Relaxed structures: amorphous Si59Al30Zr11 oxynitride with 34% N

A learned potential made each cell by melting and quenching, and DFT then relaxed it at 0 K.

A cell of the glass, with its volume free (Al11N21O39Si23Zr4), relaxed in r2SCAN+rVV10:
98
Lattice="10.457 0 0 0 10.457 0 0 0 10.457" pbc="T T T"
Al 3.774 3.77 0.213
Al 4.398 1.152 0.539
N 3.768 7.551 0.559
N 5.511 2.618 0.702
O 1.255 6.692 0.86
Si 5.168 8.579 0.86
O 8.558 7.445 1.046
O 3.048 2.231 1.137
N 7.634 4.358 1.145
O 4.762 10.087 1.151
Si 0.898 9.882 1.311
Si 9.338 1.681 1.492
O 3.982 5.013 1.502
Al 10.159 7.201 1.58
N 0.402 0.937 1.658
Si 4.26 6.595 1.928
O 10.022 3.126 2.122
N 5.574 7.644 2.23
N 0.365 8.719 2.309
Zr 6.563 3.087 2.446
Al 8.942 4.525 2.374
N 7.967 1.299 2.455
Zr 1.584 2.466 2.472
O 10.025 5.856 2.757
O 1.786 4.58 2.934
O 5.709 4.852 3.256
O 4.602 2.274 3.375
O 2.377 0.74 3.466
O 3.615 6.557 3.484
O 4.868 10.062 3.68
Zr 3.846 4.326 3.798
Al 5.567 8.469 3.847
Si 7.721 0.504 3.914
Si 0.713 5.401 3.857
N 8.098 4.256 3.957
Si 4.012 0.872 4.055
Al 0.32 8.411 4.086
O 1.377 6.883 4.186
O 7.193 9.372 4.18
O 2.505 2.963 4.542
O 9.262 7.773 4.55
O 6.642 1.484 4.684
Al 6.736 5.314 4.673
O 9.03 0.339 4.847
O 6.596 7.14 4.771
Si 1.741 0.508 5.109
Si 2.91 6.946 5.076
O 1.203 9.471 5.065
N 0.147 4.521 5.203
Si 7.875 8.16 5.209
O 4.009 8.24 5.384
Si 8.915 4.244 5.461
O 3.385 5.396 5.521
N 5.761 3.989 5.641
N 3.386 0.531 5.659
N 0.618 1.603 5.728
Si 6.642 2.557 5.932
Al 1.371 3.264 5.857
Si 9.448 1.268 6.138
N 8.409 2.731 6.247
O 8.033 5.453 6.229
O 2.009 7.159 6.412
Si 3.814 9.551 6.502
N 7.859 8.298 6.882
O 5.559 1.954 7.02
Zr 4.511 4.543 7.161
O 5.268 9.845 7.223
O 2.392 3.413 7.306
O 5.523 6.138 7.38
Al 7.253 6.567 7.482
O 0.012 8.605 7.455
N 9.052 0.512 7.603
Si 1.496 8.011 7.651
N 2.618 9.345 7.742
Si 9.005 9.249 7.801
Si 5.335 0.749 8.141
O 10.397 3.142 8.259
Al 9.028 2.066 8.714
Si 1.512 2.956 8.677
O 1.518 1.321 8.934
Si 2.497 0.031 9.038
N 1.665 6.994 8.974
O 6.564 1.313 9.098
O 7.692 3.565 9.116
O 4.984 3.798 9.099
N 4.029 0.768 9.211
N 7.682 6.309 9.249
O 8.735 8.912 9.372
Si 6.269 2.855 9.669
N 2.102 4.013 9.868
Al 1.03 5.488 9.903
Si 8.22 4.932 10.092
Si 7.816 7.784 10.115
O 6.349 8.501 10.212
O 9.83 5.077 10.28
O 8.992 1.726 10.404
Si 2.219 7.738 10.388
N 1.839 9.49 10.409

A cell of the glass, with its volume free (Al11N21O41Si23Zr5), relaxed in r2SCAN+rVV10:
101
Lattice="10.6699 0 0 0 10.6699 0 0 0 10.6699" pbc="T T T"
O 4.598 10.137 0.149
O 1.74 0.651 0.276
N 5.376 4.624 0.461
O 0.102 8.774 0.489
N 2.715 8.399 0.727
Si 0.908 2.075 0.757
O 4.993 2.109 0.905
Si 4.374 8.682 0.941
N 8.213 7.651 1.005
Al 9.098 9.214 1.066
Al 1.562 9.72 1.226
Al 2.211 6.666 1.35
Al 8.643 1.061 1.437
O 2.168 2.878 1.458
N 10.257 1.886 1.793
O 7.176 1.657 2.079
Si 5.031 5.011 2.124
N 3.283 5.344 2.135
O 0.67 6.677 2.142
Si 5.699 2.103 2.416
Si 7.76 6.884 2.43
N 6.098 6.289 2.523
Si 2.251 4.027 2.642
N 4.586 8.652 2.638
O 8.786 10.15 2.6
N 8.793 5.644 2.9
N 1.814 10.061 2.943
N 0.58 4.198 3.099
Si 10.486 5.733 3.148
O 4.625 1.23 3.227
N 5.806 3.71 3.157
Si 10.28 2.739 3.324
Si 5.661 7.656 3.493
Al 7.678 4.388 3.626
N 7.365 8.065 3.663
O 8.771 3.08 3.785
Al 3.173 9.227 3.796
Si 7.855 9.67 3.913
O 3.072 3.511 3.951
O 6.442 10.42 3.988
Al 0.67 10.611 4.193
N 0.216 1.705 4.507
O 10.453 9.033 4.468
Si 5.129 0.508 4.615
O 0.057 6.4 4.636
O 4.816 7.187 4.789
Si 0.618 7.794 5.141
O 2.247 8.171 5.125
O 3.9 10.222 5.084
Al 5.661 3.432 5.196
O 7.026 4.699 5.33
O 8.545 10.218 5.334
Si 2.877 3.916 5.513
N 5.805 1.685 5.639
O 2.332 5.416 5.811
Si 0.837 1.731 6.091
O 2.243 2.56 6.097
N 0.915 0.022 6.223
N 4.394 4.142 6.309
Zr 4.052 6.419 6.411
Al 9.959 9.702 6.405
O 6.124 9.526 6.483
Zr 7.22 0.58 6.682
O 0.255 8.156 6.712
Si 7.228 5.442 6.825
O 6.197 6.672 7.039
O 8.801 5.796 7.087
Zr 2.23 9.332 7.174
O 0.206 2.378 7.461
O 8.141 2.086 7.631
O 6.789 4.221 7.837
N 3.721 7.915 7.811
O 9.054 10.236 7.828
Al 4.122 3.781 8.115
Zr 5.795 8.682 8.143
O 0.607 4.88 8.155
O 3.24 0.039 8.319
Si 9.777 5.462 8.379
Si 0.953 3.312 8.572
Si 7.855 3.257 8.648
O 6.634 0.068 8.659
O 2.567 3.156 8.665
O 4.476 5.396 8.771
O 1.417 8.555 8.962
O 9.092 4.174 9.08
N 7.593 8.49 9.143
O 4.896 2.569 9.171
Si 8.108 10.116 9.195
N 9.751 6.788 9.472
Al 3.045 7.647 9.577
O 7.066 6.006 9.745
Zr 3.636 0.951 9.947
O 0.487 2.805 10.048
Si 5.44 5.935 10.019
Si 8.13 7.204 10.046
Si 0.469 7.632 9.955
O 7.244 2.814 10.102
O 1.685 6.486 10.248
N 4.828 7.468 10.398
Si 5.714 3.103 10.5
N 8.685 10.63 10.667

A cell of the glass, with its volume free (Al11N21O39Si23Zr4), relaxed in r2SCAN+rVV10:
98
Lattice="10.5339 0 0 0 10.5339 0 0 0 10.5339" pbc="T T T"
Zr 1.314 1.58 0.189
N 9.893 5.627 0.197
N 2.523 3.14 0.443
Al 8.082 5.668 0.626
O 7.726 9.118 0.562
Si 3.213 6.304 0.652
O 4.818 9.822 1.029
O 10.276 0.369 1.085
O 5.907 1.848 1.232
O 0.011 3.225 1.188
Si 3.166 9.876 1.158
O 8 3.862 1.268
Si 0.415 4.942 1.336
Al 6.176 3.712 1.481
N 2.066 5.398 1.551
O 6.51 5.594 1.641
O 2.931 0.874 1.688
O 4.358 6.849 1.665
Si 2.854 3.814 1.993
O 8.772 7.165 2.008
Si 7.915 8.56 2.172
O 2.505 8.835 2.213
Si 9.258 3.472 2.255
N 4.523 3.643 2.491
Si 5.64 6.584 2.612
Al 9.777 0.572 2.792
N 9.988 4.959 2.807
Zr 4.651 1.207 2.887
N 6.459 8.077 2.928
O 8.723 9.716 2.88
N 8.788 2.125 3.138
O 1.904 3.276 3.227
Si 9.714 6.566 3.405
O 0.691 0.919 3.623
Si 2.021 8.146 3.633
N 0.456 7.562 3.805
O 3.164 6.974 3.978
O 5.003 10.024 3.979
O 7.206 4.126 4.097
Si 1.756 1.952 4.228
O 6.16 2.033 4.178
Al 5.256 3.882 4.18
N 5.497 5.845 4.215
N 3.303 1.351 4.339
Si 7.703 2.555 4.347
Si 6.071 8.88 4.411
O 8.578 6.612 4.561
N 2.213 9.138 5.016
Al 7.302 5.605 5.096
Si 4.304 6.772 5.103
O 7.407 9.465 5.097
Al 3.594 10.314 5.199
O 4.304 3.667 5.59
N 5.254 8.051 5.647
O 1.224 2.296 5.76
O 8.406 2.621 5.802
Zr 0.836 8.197 6.143
O 0.94 6.188 6.306
O 3.74 6.073 6.453
Si 8.116 9.218 6.529
O 9.689 9.237 6.461
Si 3.799 4.495 6.83
N 7.707 5.092 6.869
N 4.265 10.402 6.862
Si 8.612 3.607 7.109
Si 1.1 2.724 7.309
O 7.424 7.881 7.253
Al 5.281 8.987 7.266
O 7.438 10.478 7.347
N 10.301 3.872 7.455
Si 0.926 5.183 7.536
N 2.315 4.036 7.633
Si 7.867 6.416 8
O 1.864 8.791 7.965
O 4.814 4.328 8.076
O 9.445 6.727 8.223
O 8.032 2.522 8.255
Zr 3.101 0.39 8.365
Si 7.923 0.933 8.544
N 1.388 1.617 8.544
O 1.172 6.024 8.916
O 5.396 8.846 8.977
O 9.181 0.258 9.221
N 4.223 1.883 9.268
Al 3.343 3.579 9.378
Al 5.647 5.13 9.381
N 7.166 6.101 9.516
Si 10.361 6.712 9.575
Si 1.7 8.613 9.588
O 6.66 0.757 9.66
Si 5.603 1.992 10.144
N 0.091 8.316 10.067
O 6.039 3.599 10.201
O 4.012 5.277 10.155
N 2.325 10.066 10.226
O 2.721 7.537 10.29
Al 6.087 9.573 10.356
Al 9.525 9.718 10.526
